Relaxed surfaces of Pt3AsSe5 (P31m)

Miller indices refer to the conventional cell with roughly a = 6.5 Å, c = 5.1 Å. A slab's termination, or an adsorbate's site, needn't be the most stable one. Unless it was free, the lattice is the bulk crystal's, which may come from another functional.

A (0001) slab (2 As, 6 Pt and 10 Se atoms), relaxed in r2SCAN with the first 9 atoms held:
18
Lattice="6.5303 0 0 -3.2652 5.6554 0 0 0 21.8084" pbc="T T F"
Se 3.265 1.885 5.844
Se 0 3.77 5.844
As 0 0 5.898
Pt 4.369 0 7.135
Pt 1.081 1.872 7.135
Pt -2.184 3.783 7.135
Se 2.096 0 8.418
Se -1.048 1.815 8.418
Se 2.217 3.84 8.418
Se 3.265 1.885 10.835
Se 0 3.77 10.835
As 0 0 10.885
Pt 4.348 0 12.077
Pt 1.091 1.89 12.077
Pt -2.174 3.766 12.077
Se 2.111 0 13.387
Se -1.056 1.828 13.387
Se 2.21 3.827 13.387

A (0001) slab with H added as an adsorbate (2 As, 1 H, 6 Pt and 10 Se atoms), relaxed in r2SCAN with the first 9 atoms held:
19
Lattice="6.5303 0 0 -3.2652 5.6554 0 0 0 21.8084" pbc="T T F"
Se 2.11 0 5.875
Se -1.055 1.828 5.875
Se 2.21 3.828 5.875
Pt 4.351 0 7.185
Pt 1.09 1.888 7.185
Pt -2.175 3.768 7.185
As 0 0 8.393
Se 3.265 1.885 8.418
Se 0 3.77 8.418
Se 2.14 0 10.9
Se -1.07 1.853 10.9
Se 2.195 3.802 10.9
Pt 4.335 0 12.204
Pt 1.098 1.901 12.204
Pt -2.167 3.754 12.204
As 0 0 13.297
Se 3.265 1.885 13.501
Se 0 3.77 13.501
H 0 0 14.819

A (0001) slab with H added as an adsorbate (2 As, 1 H, 6 Pt and 10 Se atoms), relaxed in r2SCAN with the first 9 atoms held:
19
Lattice="6.5303 0 0 -3.2652 5.6554 0 0 0 21.8084" pbc="T T F"
Se 3.265 1.885 5.844
Se 0 3.77 5.844
As 0 0 5.898
Pt 4.369 0 7.135
Pt 1.081 1.872 7.135
Pt -2.184 3.783 7.135
Se 2.096 0 8.418
Se -1.048 1.815 8.418
Se 2.217 3.84 8.418
As 0.174 0 10.744
Se 3.355 1.874 10.849
Se 0.09 3.781 10.849
Pt 4.513 0 12.038
Pt 1.14 1.88 12.091
Pt -2.125 3.775 12.091
Se -0.998 1.824 13.388
Se 2.267 3.831 13.388
Se 1.985 0 13.52
H 0.85 0 14.494

A (0001) slab with S added as an adsorbate (2 As, 6 Pt, 1 S and 10 Se atoms), relaxed in r2SCAN with the first 9 atoms held:
19
Lattice="6.5303 0 0 -3.2652 5.6554 0 0 0 21.8084" pbc="T T F"
Se 2.11 0 5.875
Se -1.055 1.828 5.875
Se 2.21 3.828 5.875
Pt 4.351 0 7.185
Pt 1.09 1.888 7.185
Pt -2.175 3.768 7.185
As 0 0 8.393
Se 3.265 1.885 8.418
Se 0 3.77 8.418
Se 5.482 1.813 10.858
Se 2.216 3.837 10.858
Se -1.17 5.653 10.858
Pt 1.086 1.881 12.161
Pt 4.351 3.77 12.161
Pt 1.09 5.653 12.161
As 3.264 5.653 13.373
Se 3.264 1.883 13.452
Se -0.001 3.768 13.452
S 3.265 5.65 15.425

A (0001) slab (2 As, 6 Pt and 10 Se atoms), relaxed in HSE06+D4 with the first 9 atoms held:
18
Lattice="6.5303 0 0 -3.2652 5.6554 0 0 0 21.8084" pbc="T T F"
Se 2.11 0 5.875
Se -1.055 1.828 5.875
Se 2.21 3.828 5.875
Pt 4.351 0 7.185
Pt 1.09 1.888 7.185
Pt -2.175 3.768 7.185
As 0 0 8.393
Se 3.265 1.885 8.418
Se 0 3.77 8.418
Se 2.057 0 10.608
Se -1.029 1.782 10.608
Se 2.237 3.874 10.608
Pt 4.361 0 11.859
Pt 1.085 1.879 11.859
Pt -2.18 3.777 11.859
As 0 0 13.076
Se 3.265 1.885 13.12
Se 0 3.77 13.12

A (0001) slab with H added as an adsorbate (2 As, 1 H, 6 Pt and 10 Se atoms), relaxed in HSE06+D4 with the first 9 atoms held:
19
Lattice="6.5303 0 0 -3.2652 5.6554 0 0 0 21.8084" pbc="T T F"
Se 2.11 0 5.875
Se -1.055 1.828 5.875
Se 2.21 3.828 5.875
Pt 4.351 0 7.185
Pt 1.09 1.888 7.185
Pt -2.175 3.768 7.185
As 0 0 8.393
Se 3.265 1.885 8.418
Se 0 3.77 8.418
Se 2.135 0 10.641
Se -1.068 1.849 10.641
Se 2.197 3.806 10.641
Pt 4.335 0 11.912
Pt 1.098 1.901 11.912
Pt -2.167 3.754 11.912
As 0 0 12.971
Se 3.265 1.885 13.179
Se 0 3.77 13.179
H 0 0 14.489

A (0001) slab with S added as an adsorbate (2 As, 6 Pt, 1 S and 10 Se atoms), relaxed in HSE06+D4 with the first 9 atoms held:
19
Lattice="6.5303 0 0 -3.2652 5.6554 0 0 0 21.8084" pbc="T T F"
Se 2.11 0 5.875
Se -1.055 1.828 5.875
Se 2.21 3.828 5.875
Pt 4.351 0 7.185
Pt 1.09 1.888 7.185
Pt -2.175 3.768 7.185
As 0 0 8.393
Se 3.265 1.885 8.418
Se 0 3.77 8.418
Se 5.491 1.798 10.589
Se 2.224 3.852 10.59
Se -1.186 5.653 10.59
Pt 1.09 1.887 11.86
Pt 4.355 3.765 11.858
Pt 1.084 5.653 11.859
As 3.265 5.652 13.044
Se 3.265 1.884 13.116
Se -0.001 3.769 13.116
S 3.265 5.653 15.084
